Relaxed surfaces of NiP2 (C2/c)

Miller indices refer to the conventional cell with roughly a = 6.3 Å, b = 5.6 Å, c = 5.6 Å, beta = 119.6°. A slab's termination, or an adsorbate's site, needn't be the most stable one. Unless it was free, the lattice is the bulk crystal's, which may come from another functional.

A (100) slab (8 Ni and 16 P atoms), relaxed in r2SCAN+rVV10:
24
Lattice="5.5709 0 0 0 5.5895 0 0 0 22.9618" pbc="T T F"
Ni 4.19 0.545 7.421
P 0.595 1.368 7.363
Ni 1.381 3.34 7.421
P 4.976 4.162 7.363
P 3.438 2.581 7.563
P 2.133 5.376 7.563
P 3.396 2.746 9.779
P 2.175 5.541 9.779
Ni 1.35 1.985 9.968
Ni 4.221 4.78 9.968
P 4.909 1.225 10.375
P 0.662 4.02 10.375
P 4.909 1.57 12.587
P 0.662 4.365 12.587
Ni 1.35 0.81 12.994
Ni 4.221 3.605 12.994
P 3.396 0.049 13.183
P 2.175 2.844 13.183
P 3.438 0.214 15.399
P 2.133 3.008 15.399
Ni 4.19 2.25 15.541
Ni 1.381 5.045 15.541
P 0.595 1.427 15.598
P 4.976 4.222 15.598

A (100) slab with CO added as an adsorbate (1 C, 16 Ni, 1 O and 32 P atoms), relaxed in r2SCAN+rVV10 with the first 24 atoms held:
50
Lattice="5.5709 5.5895 0 -5.5709 5.5895 0 0 0 22.9618" pbc="T T F"
P 0.595 1.368 6.113
P -0.595 4.162 6.113
P 0.595 6.957 6.113
P -0.595 9.752 6.113
Ni 1.381 3.34 6.171
Ni -1.381 6.134 6.171
Ni 4.19 6.134 6.171
Ni 1.381 8.929 6.171
P -2.133 2.581 6.313
P -3.438 5.376 6.313
P 2.133 5.376 6.313
P -2.133 8.171 6.313
P -2.175 2.746 8.529
P -3.396 5.541 8.529
P 2.175 5.541 8.529
P -2.175 8.335 8.529
Ni 1.35 1.985 8.718
Ni -1.35 4.78 8.718
Ni 4.221 4.78 8.718
Ni 1.35 7.574 8.718
P -0.662 1.225 9.125
P 0.662 4.02 9.125
P -0.662 6.814 9.125
P 0.662 9.609 9.125
P -0.656 1.557 11.338
P 0.647 4.374 11.332
P -0.696 7.163 11.319
P 0.633 9.948 11.334
Ni -1.384 3.606 11.55
Ni -4.203 6.38 11.689
Ni -1.396 9.187 11.701
Ni 1.319 6.421 11.822
P 2.139 2.835 11.935
P -2.165 5.616 11.938
P 2.181 8.458 11.904
P 3.403 5.643 12.022
P 0.636 7.092 14.009
P 2.132 2.991 14.146
P 2.182 8.667 14.129
P 3.521 5.819 14.236
P -2.139 5.885 14.157
Ni -1.346 7.904 14.247
Ni 1.389 5.083 14.335
Ni -1.351 2.279 14.444
Ni -4.155 5.094 14.443
P -0.637 4.284 14.566
P -0.555 9.85 14.679
P 0.637 1.486 14.763
C 0.408 4.872 15.955
O 0.623 5.018 17.092

A (100) slab with CO added as an adsorbate (1 C, 16 Ni, 1 O and 32 P atoms), relaxed in r2SCAN+rVV10 with the first 24 atoms held:
50
Lattice="5.5709 5.5895 0 -5.5709 5.5895 0 0 0 22.9618" pbc="T T F"
P 0.595 1.368 6.113
P -0.595 4.162 6.113
P 0.595 6.957 6.113
P -0.595 9.752 6.113
Ni 1.381 3.34 6.171
Ni -1.381 6.134 6.171
Ni 4.19 6.134 6.171
Ni 1.381 8.929 6.171
P -2.133 2.581 6.313
P -3.438 5.376 6.313
P 2.133 5.376 6.313
P -2.133 8.171 6.313
P -2.175 2.746 8.529
P -3.396 5.541 8.529
P 2.175 5.541 8.529
P -2.175 8.335 8.529
Ni 1.35 1.985 8.718
Ni -1.35 4.78 8.718
Ni 4.221 4.78 8.718
Ni 1.35 7.574 8.718
P -0.662 1.225 9.125
P 0.662 4.02 9.125
P -0.662 6.814 9.125
P 0.662 9.609 9.125
P -0.65 1.576 11.334
P 0.697 4.371 11.323
P -0.636 7.152 11.331
P 0.652 9.941 11.336
Ni -4.189 6.4 11.541
Ni 1.388 6.396 11.745
Ni -1.375 9.174 11.656
Ni -1.316 3.626 11.818
P 2.166 2.818 11.924
P -2.183 5.662 11.899
P 3.435 5.626 11.959
P 2.173 8.442 12.019
P -0.629 4.285 14.009
P 2.155 3.08 14.144
P -2.177 5.865 14.125
Ni 1.361 5.094 14.229
P 3.468 5.759 14.172
P 2.072 8.622 14.235
Ni -1.38 2.278 14.344
Ni -1.401 7.885 14.43
Ni -4.21 5.066 14.465
P 0.567 7.049 14.537
P 0.649 1.482 14.565
P -0.632 9.867 14.884
C -0.386 2.07 15.96
O -0.597 2.217 17.097

A (100) slab (16 Ni and 32 P atoms), relaxed in r2SCAN+rVV10 with the first 24 atoms held:
48
Lattice="5.5709 5.5895 0 -5.5709 5.5895 0 0 0 22.9618" pbc="T T F"
P 0.595 1.368 6.113
P -0.595 4.162 6.113
P 0.595 6.957 6.113
P -0.595 9.752 6.113
Ni 1.381 3.34 6.171
Ni -1.381 6.134 6.171
Ni 4.19 6.134 6.171
Ni 1.381 8.929 6.171
P -2.133 2.581 6.313
P -3.438 5.376 6.313
P 2.133 5.376 6.313
P -2.133 8.171 6.313
P -2.175 2.746 8.529
P -3.396 5.541 8.529
P 2.175 5.541 8.529
P -2.175 8.335 8.529
Ni 1.35 1.985 8.718
Ni -1.35 4.78 8.718
Ni 4.221 4.78 8.718
Ni 1.35 7.574 8.718
P -0.662 1.225 9.125
P 0.662 4.02 9.125
P -0.662 6.814 9.125
P 0.662 9.609 9.125
P -0.694 1.564 11.331
P 0.634 4.366 11.339
P -0.691 7.153 11.325
P 0.632 9.954 11.34
Ni -1.391 9.185 11.625
Ni -1.386 3.596 11.656
Ni -4.251 6.414 11.795
Ni 1.323 6.416 11.803
P 2.163 2.853 11.906
P 2.162 8.446 11.922
P -2.175 5.635 11.977
P 3.396 5.629 11.983
P 0.659 1.443 14.118
P 2.202 3.046 14.121
P 0.657 7.035 14.13
P 2.195 8.636 14.136
P -2.057 5.812 14.194
P 3.522 5.801 14.199
Ni -1.312 2.288 14.253
Ni -4.135 5.07 14.333
Ni 1.434 5.068 14.312
Ni -1.311 7.879 14.28
P -0.531 4.258 14.602
P -0.531 9.852 14.684

A (100) slab (16 Ni and 32 P atoms), relaxed in HSE06+D4 with the first 24 atoms held:
48
Lattice="5.5709 5.5895 0 -5.5709 5.5895 0 0 0 22.9618" pbc="T T F"
P 0.595 1.368 6.113
P -0.595 4.162 6.113
P 0.595 6.957 6.113
P -0.595 9.752 6.113
Ni 1.381 3.34 6.171
Ni -1.381 6.134 6.171
Ni 4.19 6.134 6.171
Ni 1.381 8.929 6.171
P -2.133 2.581 6.313
P -3.438 5.376 6.313
P 2.133 5.376 6.313
P -2.133 8.171 6.313
P -2.175 2.746 8.529
P -3.396 5.541 8.529
P 2.175 5.541 8.529
P -2.175 8.335 8.529
Ni 1.35 1.985 8.718
Ni -1.35 4.78 8.718
Ni 4.221 4.78 8.718
Ni 1.35 7.574 8.718
P -0.662 1.225 9.125
P 0.662 4.02 9.125
P -0.662 6.814 9.125
P 0.662 9.609 9.125
P -0.726 1.593 11.291
P 0.609 4.387 11.299
P -0.724 7.183 11.288
P 0.608 9.975 11.3
Ni -1.416 3.629 11.574
Ni -1.42 9.218 11.552
Ni -4.274 6.452 11.691
Ni 1.299 6.452 11.695
P 2.135 2.886 11.829
P 2.134 8.475 11.84
P -2.207 5.665 11.852
P 3.365 5.662 11.855
P 0.62 1.468 13.986
P 2.159 3.062 14.026
P -2.102 5.825 14.048
P 0.619 7.06 13.997
P 2.156 8.651 14.036
P 3.475 5.816 14.051
Ni -1.359 2.293 14.154
Ni -4.174 5.087 14.201
Ni 1.397 5.087 14.189
Ni -1.357 7.885 14.172
P -0.581 4.286 14.416
P -0.581 9.878 14.481

A (100) slab with CO added as an adsorbate (1 C, 16 Ni, 1 O and 32 P atoms), relaxed in HSE06+D4 with the first 24 atoms held:
50
Lattice="5.5709 5.5895 0 -5.5709 5.5895 0 0 0 22.9618" pbc="T T F"
P 0.595 1.368 6.113
P -0.595 4.162 6.113
P 0.595 6.957 6.113
P -0.595 9.752 6.113
Ni 1.381 3.34 6.171
Ni -1.381 6.134 6.171
Ni 4.19 6.134 6.171
Ni 1.381 8.929 6.171
P -2.133 2.581 6.313
P -3.438 5.376 6.313
P 2.133 5.376 6.313
P -2.133 8.171 6.313
P -2.175 2.746 8.529
P -3.396 5.541 8.529
P 2.175 5.541 8.529
P -2.175 8.335 8.529
Ni 1.35 1.985 8.718
Ni -1.35 4.78 8.718
Ni 4.221 4.78 8.718
Ni 1.35 7.574 8.718
P -0.662 1.225 9.125
P 0.662 4.02 9.125
P -0.662 6.814 9.125
P 0.662 9.609 9.125
P -0.641 1.591 11.299
P 0.719 4.4 11.298
P -0.636 7.18 11.278
P 0.658 9.962 11.29
Ni -4.175 6.422 11.464
Ni -1.378 9.211 11.528
Ni -1.304 3.658 11.7
Ni 1.387 6.443 11.72
P 2.178 2.839 11.825
P -2.163 5.688 11.813
P 3.444 5.654 11.902
P 2.193 8.481 11.906
P -0.598 4.264 13.909
P 2.206 3.052 14.036
P -2.133 5.836 14.029
Ni 1.405 5.052 14.139
P 3.512 5.719 14.108
P 2.127 8.614 14.109
Ni -1.345 2.246 14.21
P 0.613 7.036 14.189
P 0.685 1.466 14.404
Ni -4.167 5.042 14.426
Ni -1.359 7.846 14.405
P -0.601 9.849 14.841
C -0.258 2.052 15.824
O -0.503 2.243 16.936
